Relaxed structures from a DFT study of these cases:
- HfCl4 adsorbed on a full inhibitor layer of trimethoxy(propyl)silane (bound by Si(nPr)(OMe)3 + H* → SiC5H13O2* + CH4O; 1.6 per nm²) on amorphous Ta2O5 with 4.7 OH per nm²
- the reaction O-H* + HfCl4 → O-HfCl3* + HCl at a full inhibitor layer of trimethoxy(propyl)silane (bound by Si(nPr)(OMe)3 + H* → SiC5H13O2* + CH4O; 1.6 per nm²) on amorphous Ta2O5 with 4.7 OH per nm²
- the reaction O-[C5H13O2Si]* + HfCl4 → O-HfCl3* + [C5H13O2Si]Cl at a full inhibitor layer of trimethoxy(propyl)silane (bound by Si(nPr)(OMe)3 + H* → SiC5H13O2* + CH4O; 1.6 per nm²) on amorphous Ta2O5 with 4.7 OH per nm²
- HfCl4 adsorbed on a full inhibitor layer of trimethoxy(propyl)silane (bound by Si(nPr)(OMe)3 + H* → SiC5H13O2* + CH4O; 1.6 per nm²), less one molecule per cell, on amorphous Ta2O5 with 4.7 OH per nm²
- the reaction O-H* + HfCl4 → O-HfCl3* + HCl at a full inhibitor layer of trimethoxy(propyl)silane (bound by Si(nPr)(OMe)3 + H* → SiC5H13O2* + CH4O; 1.6 per nm²), less one molecule per cell, on amorphous Ta2O5 with 4.7 OH per nm²
- the reaction O-[C5H13O2Si]* + HfCl4 → O-HfCl3* + [C5H13O2Si]Cl at a full inhibitor layer of trimethoxy(propyl)silane (bound by Si(nPr)(OMe)3 + H* → SiC5H13O2* + CH4O; 1.6 per nm²), less one molecule per cell, on amorphous Ta2O5 with 4.7 OH per nm²

They can include metastable forms and reference structures, such as a clean host or a free molecule. Learned potentials proposed many of the starting structures, and made any amorphous part.

A slab (C10Cl4H36HfO70Si2Ta24), relaxed in r2SCAN+rVV10 with the first 49 atoms held:
147
Lattice="11.1278 0 0 -0.443 11.4116 0 0 0 30" pbc="T T F"
H 3.724 9.519 6
H 2.882 7.387 6.176
O 2.842 9.295 6.318
O 2.924 6.495 6.567
H 0.595 9.244 6.573
H 1.854 0.684 7.546
O 0.745 9.534 7.479
H 6.773 5.905 7.679
O 9.882 7.999 7.74
O 7.698 6.181 7.752
O 4.599 10.291 7.785
O 2.536 0.328 8.125
O 4.84 5.154 8.054
Ta 2.679 9.712 8.248
Ta 3.183 6.081 8.387
O 7.596 0.341 8.471
O 9.711 10.951 8.577
H 5.228 4.593 8.747
O 1.61 5.16 8.701
O 10.525 2.332 8.774
O 10.202 5.142 8.752
Ta 9.133 6.652 8.841
O 3.209 7.957 8.753
Ta 5.841 0.005 9.033
O 1.934 2.64 8.963
Ta 10.502 9.309 9.037
O 4.866 1.625 9.154
Ta 9.224 1.087 9.33
Ta 0.371 3.85 9.551
O 7.918 2.576 9.663
O 1.227 9.525 9.707
Ta 3.028 1.444 9.814
O 8.508 8.423 9.819
O 3.427 10.754 9.916
O -0.254 7.551 10.129
O 3.652 5.793 10.381
O 8.093 5.995 10.474
O 5.946 4.169 10.618
O 5.814 10.594 10.649
Ta 7.89 4.029 10.814
O 9.86 3.814 10.904
O 9.649 0.663 11.041
O 5.704 8.032 10.97
O 10.435 9.963 11.014
O 1.763 1.004 11.234
O 3.557 2.826 11.165
O 1.224 3.877 11.188
Ta 7.494 7.897 11.373
O 2.809 8.551 11.393
Ta 4.323 4.608 11.558
Ta 0.802 8.413 11.56
Ta 4.371 9.517 11.604
Ta -0.194 11.402 12.2
O 1.259 6.788 12.477
O 7.695 9.411 12.468
O 3.765 11.202 12.523
O -0.053 2.02 12.555
O 7.995 3.502 12.58
Ta 1.941 2.719 12.713
O 10.196 8.088 12.696
O 1.007 9.981 12.712
O 5.379 5.449 12.926
Ta 10.025 3.588 12.962
O 2.91 4.615 12.967
O 9.948 5.429 12.976
O 7.671 6.826 13.002
O 4.824 9.003 13.353
O 3.563 2.3 13.688
O 9.756 11.074 13.695
O 1.629 0.875 13.751
O 0.755 3.92 13.79
O 7.24 0.039 14.146
Ta 3.473 0.389 14.089
Ta 1.722 5.807 14.085
Ta 9.635 7.013 14.075
Ta 8.234 10.167 14.154
Ta 6.49 5.925 14.36
O 3.011 7.142 14.468
O 9.383 3.176 14.745
O 0.125 6.659 14.926
O 8.665 8.495 14.954
O 2.928 10.074 14.993
O 8.354 5.689 15.132
Ta 4.053 8.555 15.139
O 5.645 7.228 15.276
O 4.89 0.809 15.424
O 6.318 4.342 15.421
O 2.069 5.001 15.815
Ta 6.622 0.376 15.928
H 0.383 2.465 15.884
Ta 8.1 3.798 15.951
O 5.586 9.768 15.981
O 8.088 10.839 16.09
H 0.185 11.329 16.058
H 2.641 1.487 16.327
O 7.401 2.054 16.339
H 6.015 9.247 16.697
C 0.839 2.547 16.875
H 8.41 10.398 16.908
C 1.157 0.039 17.008
O 3.617 8.167 16.989
C 1.837 1.402 17.076
Si 1.483 4.266 17.141
H 1.429 10.63 17.097
H 4.288 5.035 17.204
H 7.47 7.17 17.443
H 4.276 3.284 17.488
H 1.07 6.984 17.548
H 0.021 2.409 17.594
O 8.81 4.313 17.573
H 9.768 4.573 17.743
O 0.173 5.103 17.726
H 10.448 6.974 17.847
H -0.021 11.362 17.811
C 4.029 4.256 17.927
O 6.549 0.055 17.964
H 2.35 1.517 18.036
C 0.265 6.488 18.095
H 6.171 6.198 18.173
O 5.934 8.279 18.238
O 2.649 4.336 18.282
C 6.762 7.113 18.271
H 5.322 10.885 18.268
Si 4.307 8.387 18.445
H 4.617 4.377 18.836
O 4.206 10.006 18.822
Cl 8.698 9.994 18.898
H 0.444 6.563 19.169
H 7.315 7.093 19.21
H 3.332 6.348 19.337
H 2.235 10.454 19.337
Hf 7.72 0.478 19.633
C 3.249 10.606 19.709
H 3.908 0.261 19.75
Cl 9.636 1.815 19.81
C 3.573 7.33 19.758
Cl 6.251 2.33 19.965
H 2.598 7.763 20.022
H 3.351 10.186 20.71
H 5.404 6.752 20.757
C 4.43 7.174 21.023
H 4.643 8.156 21.459
H 3.576 5.284 21.642
Cl 6.622 10.763 21.557
C 3.758 6.279 22.056
H 2.793 6.692 22.361
H 4.374 6.168 22.948

A slab (C10Cl4H36HfO70Si2Ta24), relaxed in r2SCAN+rVV10 with the first 49 atoms held:
147
Lattice="11.1278 0 0 -0.443 11.4116 0 0 0 30" pbc="T T F"
H 3.724 9.519 6
H 2.882 7.387 6.176
O 2.842 9.295 6.318
O 2.924 6.495 6.567
H 0.595 9.244 6.573
H 1.854 0.684 7.546
O 0.745 9.534 7.479
H 6.773 5.905 7.679
O 9.882 7.999 7.74
O 7.698 6.181 7.752
O 4.599 10.291 7.785
O 2.536 0.328 8.125
O 4.84 5.154 8.054
Ta 2.679 9.712 8.248
Ta 3.183 6.081 8.387
O 7.596 0.341 8.471
O 9.711 10.951 8.577
H 5.228 4.593 8.747
O 1.61 5.16 8.701
O 10.525 2.332 8.774
O 10.202 5.142 8.752
Ta 9.133 6.652 8.841
O 3.209 7.957 8.753
Ta 5.841 0.005 9.033
O 1.934 2.64 8.963
Ta 10.502 9.309 9.037
O 4.866 1.625 9.154
Ta 9.224 1.087 9.33
Ta 0.371 3.85 9.551
O 7.918 2.576 9.663
O 1.227 9.525 9.707
Ta 3.028 1.444 9.814
O 8.508 8.423 9.819
O 3.427 10.754 9.916
O -0.254 7.551 10.129
O 3.652 5.793 10.381
O 8.093 5.995 10.474
O 5.946 4.169 10.618
O 5.814 10.594 10.649
Ta 7.89 4.029 10.814
O 9.86 3.814 10.904
O 9.649 0.663 11.041
O 5.704 8.032 10.97
O 10.435 9.963 11.014
O 1.763 1.004 11.234
O 3.557 2.826 11.165
O 1.224 3.877 11.188
Ta 7.494 7.897 11.373
O 2.809 8.551 11.393
Ta 4.324 4.608 11.558
Ta 0.802 8.412 11.561
Ta 4.37 9.518 11.607
Ta -0.193 11.401 12.2
O 1.261 6.788 12.478
O 7.691 9.411 12.468
O 3.768 11.204 12.531
O -0.049 2.019 12.56
O 7.994 3.501 12.578
Ta 1.944 2.72 12.713
O 10.197 8.087 12.697
O 1.005 9.978 12.714
O 5.38 5.45 12.924
Ta 10.025 3.589 12.959
O 2.913 4.615 12.968
O 9.945 5.43 12.973
O 7.671 6.826 13.001
O 4.817 9.005 13.359
O 3.568 2.304 13.695
O 9.751 11.077 13.69
O 1.64 0.875 13.75
O 0.755 3.926 13.782
Ta 3.485 0.397 14.098
Ta 1.725 5.808 14.088
Ta 9.635 7.011 14.076
O 7.24 0.036 14.163
Ta 8.232 10.167 14.155
Ta 6.49 5.924 14.358
O 3.002 7.153 14.479
O 9.378 3.179 14.736
O 0.124 6.652 14.926
O 8.664 8.492 14.952
O 2.928 10.083 15.016
O 8.355 5.688 15.128
Ta 4.051 8.561 15.149
O 5.643 7.23 15.266
O 6.318 4.342 15.421
O 4.892 0.805 15.451
H 0.409 2.499 15.714
O 2.079 4.993 15.813
H 0.405 0.002 15.856
Ta 8.1 3.798 15.95
Ta 6.63 0.37 15.954
O 5.594 9.761 15.996
O 8.096 10.823 16.097
O 7.416 2.046 16.339
H 2.523 1.353 16.429
H 6.067 9.203 16.653
C 0.744 2.549 16.751
C 0.837 0.034 16.858
H 8.407 10.363 16.909
O 3.639 8.164 17.004
H 1.013 10.555 16.982
C 1.616 1.33 17.058
Si 1.455 4.226 17.107
H 4.304 4.618 17.143
H 10.965 2.463 17.362
H 7.564 6.982 17.388
O 8.821 4.315 17.565
H 1.117 6.953 17.563
H -0.42 11.395 17.583
H 4.154 2.939 17.704
H 9.778 4.582 17.731
O 0.174 5.093 17.708
H 10.498 6.981 17.884
H 2.956 10.877 17.852
O 6.606 0.057 17.986
C 3.972 3.985 17.972
H 1.991 1.393 18.085
H 6.254 6.026 18.123
C 0.306 6.467 18.109
C 6.85 6.939 18.211
O 6.033 8.108 18.151
O 2.596 4.211 18.271
H 5.516 10.747 18.313
Si 4.426 8.262 18.426
H 4.552 4.208 18.865
O 4.428 9.86 18.902
Cl 8.653 9.934 18.928
C 3.238 10.661 18.883
H 0.5 6.511 19.181
H 7.398 6.925 19.154
H 3.466 6.199 19.308
H 3.898 0.177 19.412
H 2.415 10.147 19.385
Hf 7.861 0.564 19.593
Cl 9.903 1.716 19.738
Cl 6.61 2.586 19.714
C 3.703 7.182 19.724
H 2.727 7.613 19.989
H 5.534 6.614 20.729
C 4.564 7.048 20.989
H 4.778 8.041 21.397
Cl 6.707 11.08 21.602
H 3.71 5.176 21.663
C 3.894 6.182 22.047
H 2.932 6.604 22.345
H 4.514 6.094 22.94

A slab (C10H36O70Si2Ta24), relaxed in r2SCAN+rVV10 with the first 49 atoms held:
142
Lattice="11.1278 0 0 -0.443 11.4116 0 0 0 30" pbc="T T F"
H 3.724 9.519 6
H 2.882 7.387 6.176
O 2.842 9.295 6.318
O 2.924 6.495 6.567
H 0.595 9.244 6.573
H 1.854 0.684 7.546
O 0.745 9.534 7.479
H 6.773 5.905 7.679
O 9.882 7.999 7.74
O 7.698 6.181 7.752
O 4.599 10.291 7.785
O 2.536 0.328 8.125
O 4.84 5.154 8.054
Ta 2.679 9.712 8.248
Ta 3.183 6.081 8.387
O 7.596 0.341 8.471
O 9.711 10.951 8.577
H 5.228 4.593 8.747
O 1.61 5.16 8.701
O 10.525 2.332 8.774
O 10.202 5.142 8.752
Ta 9.133 6.652 8.841
O 3.209 7.957 8.753
Ta 5.841 0.005 9.033
O 1.934 2.64 8.963
Ta 10.502 9.309 9.037
O 4.866 1.625 9.154
Ta 9.224 1.087 9.33
Ta 0.371 3.85 9.551
O 7.918 2.576 9.663
O 1.227 9.525 9.707
Ta 3.028 1.444 9.814
O 8.508 8.423 9.819
O 3.427 10.754 9.916
O -0.254 7.551 10.129
O 3.652 5.793 10.381
O 8.093 5.995 10.474
O 5.946 4.169 10.618
O 5.814 10.594 10.649
Ta 7.89 4.029 10.814
O 9.86 3.814 10.904
O 9.649 0.663 11.041
O 5.704 8.032 10.97
O 10.435 9.963 11.014
O 1.763 1.004 11.234
O 3.557 2.826 11.165
O 1.224 3.877 11.188
Ta 7.494 7.897 11.373
O 2.809 8.551 11.393
Ta 4.322 4.607 11.556
Ta 0.803 8.416 11.563
Ta 4.37 9.516 11.597
Ta -0.203 11.4 12.212
O 1.278 6.795 12.498
O 7.69 9.403 12.478
O 3.788 11.196 12.528
O -0.045 2.018 12.56
O 8.001 3.519 12.584
Ta 1.947 2.712 12.712
O 10.218 8.092 12.711
O 1.007 9.982 12.713
Ta 10.041 3.603 12.948
O 5.386 5.454 12.911
O 2.915 4.619 12.969
O 9.96 5.441 12.981
O 7.691 6.828 13.003
O 4.808 8.974 13.345
O 3.572 2.306 13.688
O 9.726 11.078 13.687
O 1.648 0.875 13.76
O 0.762 3.921 13.783
Ta 3.509 0.397 14.095
Ta 1.733 5.808 14.097
Ta 9.641 7.029 14.091
O 7.256 0.047 14.206
Ta 8.191 10.185 14.167
Ta 6.504 5.912 14.343
O 2.999 7.139 14.54
O 9.405 3.178 14.733
O 0.129 6.637 14.949
O 8.673 8.501 14.979
O 2.934 10.075 15.011
O 8.37 5.698 15.14
Ta 4.078 8.571 15.141
O 5.639 7.187 15.267
O 4.887 0.816 15.433
O 6.346 4.332 15.404
H 0.42 2.375 15.711
O 2.109 4.919 15.807
Ta 8.135 3.803 15.937
O 5.679 9.715 15.873
H -0.029 11.269 15.88
Ta 6.607 0.399 16.057
O 8.099 10.841 16.159
O 7.417 2.092 16.334
H 2.516 1.198 16.474
H 6.087 9.201 16.599
C 0.759 2.441 16.747
H 4.268 3.711 16.778
H 8.395 10.301 16.896
C 0.372 11.326 16.893
O 3.734 8.217 17.029
C 1.6 1.207 17.086
Si 1.539 4.1 17.081
H 0.987 10.438 17.059
H 7.664 7.115 17.253
H 10.973 2.401 17.356
H 1.288 6.81 17.544
O 8.867 4.298 17.577
H 10.657 11.302 17.589
H 9.826 4.532 17.729
C 4.049 3.535 17.834
O 0.313 4.974 17.787
H 10.671 6.881 17.845
O 6.343 0.084 17.892
H 6.347 6.096 17.86
H 3.039 10.776 18.032
H 1.964 1.278 18.116
H 4.168 2.47 18.051
C 0.467 6.362 18.108
C 6.955 6.981 18.07
O 2.737 3.97 18.191
O 6.154 8.16 18.174
H 4.774 4.09 18.438
Si 4.527 8.192 18.443
H 5.527 10.785 18.453
H 3.615 5.982 18.947
H 7.501 6.824 19.002
C 3.188 10.431 19.057
H 0.654 6.464 19.178
O 4.399 9.679 19.155
H 2.324 9.832 19.361
C 3.875 6.863 19.542
H 3.274 11.291 19.72
H 2.909 7.24 19.908
H 5.68 6.03 20.389
C 4.739 6.461 20.742
H 3.751 4.563 21.064
H 5.011 7.348 21.324
C 4.031 5.45 21.636
H 3.113 5.875 22.049
H 4.662 5.137 22.469

A slab (C10H36O70Si2Ta24), relaxed in r2SCAN+rVV10 with the first 49 atoms held:
142
Lattice="11.1278 0 0 -0.443 11.4116 0 0 0 30" pbc="T T F"
H 3.724 9.519 6
H 2.882 7.387 6.176
O 2.842 9.295 6.318
O 2.924 6.495 6.567
H 0.595 9.244 6.573
H 1.854 0.684 7.546
O 0.745 9.534 7.479
H 6.773 5.905 7.679
O 9.882 7.999 7.74
O 7.698 6.181 7.752
O 4.599 10.291 7.785
O 2.536 0.328 8.125
O 4.84 5.154 8.054
Ta 2.679 9.712 8.248
Ta 3.183 6.081 8.387
O 7.596 0.341 8.471
O 9.711 10.951 8.577
H 5.228 4.593 8.747
O 1.61 5.16 8.701
O 10.525 2.332 8.774
O 10.202 5.142 8.752
Ta 9.133 6.652 8.841
O 3.209 7.957 8.753
Ta 5.841 0.005 9.033
O 1.934 2.64 8.963
Ta 10.502 9.309 9.037
O 4.866 1.625 9.154
Ta 9.224 1.087 9.33
Ta 0.371 3.85 9.551
O 7.918 2.576 9.663
O 1.227 9.525 9.707
Ta 3.028 1.444 9.814
O 8.508 8.423 9.819
O 3.427 10.754 9.916
O -0.254 7.551 10.129
O 3.652 5.793 10.381
O 8.093 5.995 10.474
O 5.946 4.169 10.618
O 5.814 10.594 10.649
Ta 7.89 4.029 10.814
O 9.86 3.814 10.904
O 9.649 0.663 11.041
O 5.704 8.032 10.97
O 10.435 9.963 11.014
O 1.763 1.004 11.234
O 3.557 2.826 11.165
O 1.224 3.877 11.188
Ta 7.494 7.897 11.373
O 2.809 8.551 11.393
Ta 4.322 4.607 11.556
Ta 0.803 8.416 11.563
Ta 4.371 9.515 11.599
Ta -0.203 11.4 12.212
O 1.276 6.793 12.497
O 7.692 9.404 12.475
O 3.788 11.195 12.529
O -0.044 2.018 12.56
O 8.002 3.518 12.583
Ta 1.949 2.712 12.711
O 10.216 8.093 12.711
O 1.006 9.982 12.714
Ta 10.041 3.603 12.948
O 5.384 5.459 12.911
O 2.916 4.617 12.969
O 9.959 5.442 12.981
O 7.69 6.829 13.003
O 4.807 8.975 13.348
O 3.574 2.303 13.686
O 9.725 11.082 13.687
O 1.648 0.875 13.762
O 0.763 3.922 13.783
Ta 3.507 0.396 14.097
Ta 1.731 5.806 14.096
Ta 9.641 7.028 14.09
O 7.244 0.03 14.206
Ta 8.192 10.183 14.164
Ta 6.501 5.918 14.342
O 3.002 7.133 14.534
O 9.407 3.182 14.733
O 0.129 6.639 14.947
O 8.67 8.5 14.977
O 2.927 10.072 15.011
O 8.368 5.7 15.14
Ta 4.071 8.569 15.143
O 5.638 7.193 15.269
O 4.877 0.811 15.445
O 6.339 4.337 15.401
H 0.442 2.372 15.69
O 2.103 4.925 15.812
Ta 8.127 3.804 15.931
O 5.654 9.715 15.9
H -0.02 11.264 15.869
Ta 6.603 0.395 16.059
O 8.093 10.835 16.155
O 7.41 2.09 16.317
H 2.498 1.181 16.518
H 6.071 9.197 16.616
C 0.747 2.444 16.736
H 4.355 4.088 16.945
H 8.391 10.3 16.895
C 0.332 11.333 16.9
O 3.709 8.2 17.025
C 1.569 1.206 17.108
Si 1.517 4.105 17.079
H 0.922 10.439 17.113
H 10.941 2.41 17.314
H 7.611 7.056 17.291
H 1.249 6.813 17.542
O 8.846 4.292 17.579
H 10.582 11.336 17.552
H 9.806 4.53 17.725
H 4.131 2.539 17.785
O 0.276 4.975 17.766
H 10.629 6.879 17.837
O 6.371 0.092 17.901
C 4.033 3.625 17.881
H 6.258 6.07 17.874
H 3.017 10.724 17.925
H 1.905 1.281 18.147
C 0.425 6.36 18.099
C 6.886 6.937 18.098
O 2.694 3.989 18.213
O 6.117 8.137 18.199
Si 4.487 8.203 18.448
H 5.542 10.789 18.448
H 4.686 3.956 18.692
H 3.581 6.005 19.004
H 7.417 6.76 19.035
C 3.194 10.495 18.978
O 4.377 9.708 19.123
H 0.608 6.454 19.172
H 2.322 9.973 19.383
H 3.785 0.011 19.529
C 3.808 6.912 19.574
H 2.825 7.289 19.889
H 5.601 6.155 20.515
C 4.635 6.57 20.817
H 3.688 4.655 21.166
H 4.86 7.482 21.38
C 3.918 5.57 21.716
H 2.971 5.982 22.074
H 4.52 5.304 22.587

A slab (C10H36O70Si2Ta24), relaxed in r2SCAN+rVV10 with the first 49 atoms held:
142
Lattice="11.1278 0 0 -0.443 11.4116 0 0 0 30" pbc="T T F"
H 3.724 9.519 6
H 2.882 7.387 6.176
O 2.842 9.295 6.318
O 2.924 6.495 6.567
H 0.595 9.244 6.573
H 1.854 0.684 7.546
O 0.745 9.534 7.479
H 6.773 5.905 7.679
O 9.882 7.999 7.74
O 7.698 6.181 7.752
O 4.599 10.291 7.785
O 2.536 0.328 8.125
O 4.84 5.154 8.054
Ta 2.679 9.712 8.248
Ta 3.183 6.081 8.387
O 7.596 0.341 8.471
O 9.711 10.951 8.577
H 5.228 4.593 8.747
O 1.61 5.16 8.701
O 10.525 2.332 8.774
O 10.202 5.142 8.752
Ta 9.133 6.652 8.841
O 3.209 7.957 8.753
Ta 5.841 0.005 9.033
O 1.934 2.64 8.963
Ta 10.502 9.309 9.037
O 4.866 1.625 9.154
Ta 9.224 1.087 9.33
Ta 0.371 3.85 9.551
O 7.918 2.576 9.663
O 1.227 9.525 9.707
Ta 3.028 1.444 9.814
O 8.508 8.423 9.819
O 3.427 10.754 9.916
O -0.254 7.551 10.129
O 3.652 5.793 10.381
O 8.093 5.995 10.474
O 5.946 4.169 10.618
O 5.814 10.594 10.649
Ta 7.89 4.029 10.814
O 9.86 3.814 10.904
O 9.649 0.663 11.041
O 5.704 8.032 10.97
O 10.435 9.963 11.014
O 1.763 1.004 11.234
O 3.557 2.826 11.165
O 1.224 3.877 11.188
Ta 7.494 7.897 11.373
O 2.809 8.551 11.393
Ta 4.322 4.608 11.557
Ta 0.804 8.418 11.56
Ta 4.372 9.515 11.598
Ta -0.207 11.4 12.218
O 1.267 6.788 12.48
O 7.693 9.406 12.471
O 3.785 11.198 12.517
O -0.045 2.022 12.556
O 8.006 3.52 12.586
Ta 1.947 2.712 12.708
O 10.214 8.093 12.71
O 1.002 9.98 12.716
O 5.386 5.458 12.913
Ta 10.044 3.604 12.95
O 2.915 4.615 12.965
O 9.963 5.442 12.985
O 7.691 6.828 13.003
O 4.815 8.991 13.349
O 3.566 2.295 13.68
O 9.711 11.091 13.69
O 1.637 0.865 13.751
O 0.768 3.92 13.795
Ta 3.491 0.385 14.082
Ta 1.729 5.812 14.083
Ta 9.64 7.032 14.09
O 7.208 0.007 14.203
Ta 8.178 10.185 14.163
Ta 6.499 5.924 14.347
O 3.006 7.149 14.476
O 9.42 3.17 14.74
O 0.131 6.645 14.945
O 8.663 8.503 14.971
O 2.909 10.068 15.003
O 8.368 5.697 15.142
Ta 4.058 8.566 15.134
O 5.639 7.208 15.266
O 6.336 4.347 15.408
O 4.835 0.811 15.451
H 0.519 2.364 15.783
O 2.157 4.99 15.809
Ta 8.129 3.796 15.923
O 5.602 9.729 15.937
Ta 6.566 0.396 16.054
H 2.161 1.968 16.211
O 8.052 10.83 16.155
O 7.392 2.088 16.282
H 10.904 0.061 16.4
C 1.224 2.379 16.618
H 6.023 9.216 16.655
H 0.967 11.012 16.846
H 8.369 10.318 16.904
H 4.466 3.845 16.998
O 3.662 8.161 17.004
Si 1.652 4.118 17.073
C 0.488 0.047 17.227
H 7.53 7.069 17.338
O 8.864 4.239 17.576
H 1.139 6.754 17.598
C 0.723 1.465 17.738
H 9.841 4.401 17.71
O 0.315 4.836 17.746
H 3.028 10.919 17.821
O 6.336 0.136 17.904
H 10.526 6.669 17.928
H 4.039 2.454 18.022
C 4.082 3.547 17.979
H 6.172 6.113 17.962
H -0.345 10.803 18.012
H 10.917 1.864 18.148
C 0.366 6.214 18.148
O 2.8 4.118 18.242
C 6.81 6.983 18.152
O 6.049 8.192 18.22
Si 4.411 8.245 18.439
H 5.465 10.848 18.442
H 1.439 1.459 18.568
H 4.774 3.891 18.752
C 3.061 10.532 18.842
O 4.257 9.776 19.045
H 2.17 9.921 19.016
H 3.668 6.024 19.147
H 7.344 6.834 19.092
H 0.564 6.269 19.22
H 3.067 11.363 19.547
C 3.77 6.999 19.633
H 2.737 7.3 19.859
H 5.581 6.551 20.726
C 4.559 6.879 20.941
H 4.651 7.862 21.413
H 3.825 4.908 21.461
C 3.91 5.899 21.912
H 2.902 6.226 22.176
H 4.486 5.805 22.834

A slab (C10Cl4H36HfO70Si2Ta24), relaxed in r2SCAN+rVV10 with the first 49 atoms held:
147
Lattice="11.1278 0 0 -0.443 11.4116 0 0 0 30" pbc="T T F"
H 3.724 9.519 6
H 2.882 7.387 6.176
O 2.842 9.295 6.318
O 2.924 6.495 6.567
H 0.595 9.244 6.573
H 1.854 0.684 7.546
O 0.745 9.534 7.479
H 6.773 5.905 7.679
O 9.882 7.999 7.74
O 7.698 6.181 7.752
O 4.599 10.291 7.785
O 2.536 0.328 8.125
O 4.84 5.154 8.054
Ta 2.679 9.712 8.248
Ta 3.183 6.081 8.387
O 7.596 0.341 8.471
O 9.711 10.951 8.577
H 5.228 4.593 8.747
O 1.61 5.16 8.701
O 10.525 2.332 8.774
O 10.202 5.142 8.752
Ta 9.133 6.652 8.841
O 3.209 7.957 8.753
Ta 5.841 0.005 9.033
O 1.934 2.64 8.963
Ta 10.502 9.309 9.037
O 4.866 1.625 9.154
Ta 9.224 1.087 9.33
Ta 0.371 3.85 9.551
O 7.918 2.576 9.663
O 1.227 9.525 9.707
Ta 3.028 1.444 9.814
O 8.508 8.423 9.819
O 3.427 10.754 9.916
O -0.254 7.551 10.129
O 3.652 5.793 10.381
O 8.093 5.995 10.474
O 5.946 4.169 10.618
O 5.814 10.594 10.649
Ta 7.89 4.029 10.814
O 9.86 3.814 10.904
O 9.649 0.663 11.041
O 5.704 8.032 10.97
O 10.435 9.963 11.014
O 1.763 1.004 11.234
O 3.557 2.826 11.165
O 1.224 3.877 11.188
Ta 7.494 7.897 11.373
O 2.809 8.551 11.393
Ta 4.32 4.606 11.558
Ta 0.803 8.415 11.564
Ta 4.371 9.511 11.577
Ta -0.213 11.398 12.218
O 1.285 6.8 12.502
O 7.672 9.396 12.497
O 3.785 11.181 12.516
O -0.051 2.02 12.559
O 8.001 3.527 12.588
Ta 1.939 2.714 12.71
O 10.213 8.079 12.702
O 1.008 9.98 12.711
O 5.387 5.45 12.912
Ta 10.034 3.6 12.96
O 2.916 4.613 12.975
O 9.967 5.434 12.995
O 7.695 6.822 13.004
O 4.831 8.956 13.316
O 1.621 0.855 13.747
O 3.559 2.277 13.671
O 9.715 11.038 13.682
O 0.766 3.918 13.802
Ta 3.467 0.364 14.07
Ta 1.734 5.813 14.104
Ta 9.637 7.035 14.095
O 7.288 0.15 14.163
Ta 8.164 10.191 14.191
Ta 6.514 5.893 14.343
O 3.022 7.143 14.532
O 9.399 3.141 14.745
O 0.132 6.655 14.944
O 8.684 8.509 14.983
O 2.959 10.041 14.973
O 8.377 5.679 15.146
Ta 4.124 8.559 15.1
O 5.653 7.153 15.291
O 4.843 0.805 15.418
O 6.347 4.318 15.4
O 5.821 9.707 15.675
O 2.113 5.006 15.837
H 0.36 2.355 15.872
Ta 8.134 3.786 15.946
Ta 6.583 0.417 15.97
H 2.073 2.127 16.005
O 8.109 10.912 16.145
H 0.219 11.143 16.291
O 7.353 2.095 16.366
H 6.166 9.269 16.481
C 1.18 2.398 16.591
H 8.448 10.464 16.932
H 1.882 11.28 16.869
H 4.478 3.939 17.016
O 3.865 8.33 17.029
Si 1.604 4.12 17.096
C 0.832 11.369 17.169
H 8.085 7.742 17.403
O 8.876 4.263 17.578
H 1.052 6.807 17.591
C 0.991 1.357 17.7
H 3.886 2.389 17.655
H 9.849 4.432 17.74
O 0.302 4.868 17.805
H 6.884 6.49 17.759
O 5.821 11.328 17.803
C 4.022 3.451 17.884
H 0.654 10.594 17.916
H -0.03 1.416 18.09
C 7.3 7.441 18.096
O 6.298 8.473 18.101
O 2.78 4.064 18.231
H 10.53 6.667 18.228
C 0.4 6.228 18.251
Si 4.702 8.175 18.395
H 1.654 1.568 18.545
H 4.69 3.526 18.742
H 4.97 5.823 18.67
Cl 9.542 9.899 19.038
H 7.712 7.324 19.099
H 3.393 6.269 19.186
H 0.78 6.251 19.275
C 4.439 6.578 19.263
O 4.282 9.484 19.388
H 2.328 10.2 19.36
H 2.487 8.452 19.665
Hf 5.685 11.286 19.702
C 2.91 9.437 19.869
H 8.558 9.805 19.9
Cl 7.666 1.616 20.056
Cl 4.234 0.998 20.506
C 4.912 6.513 20.722
H 5.518 4.431 20.77
H 5.939 6.88 20.807
H 2.913 9.618 20.941
Cl 6.849 9.734 21.139
H 3.82 4.691 21.162
C 4.825 5.1 21.285
H 4.309 7.196 21.329
H 5.075 5.078 22.347
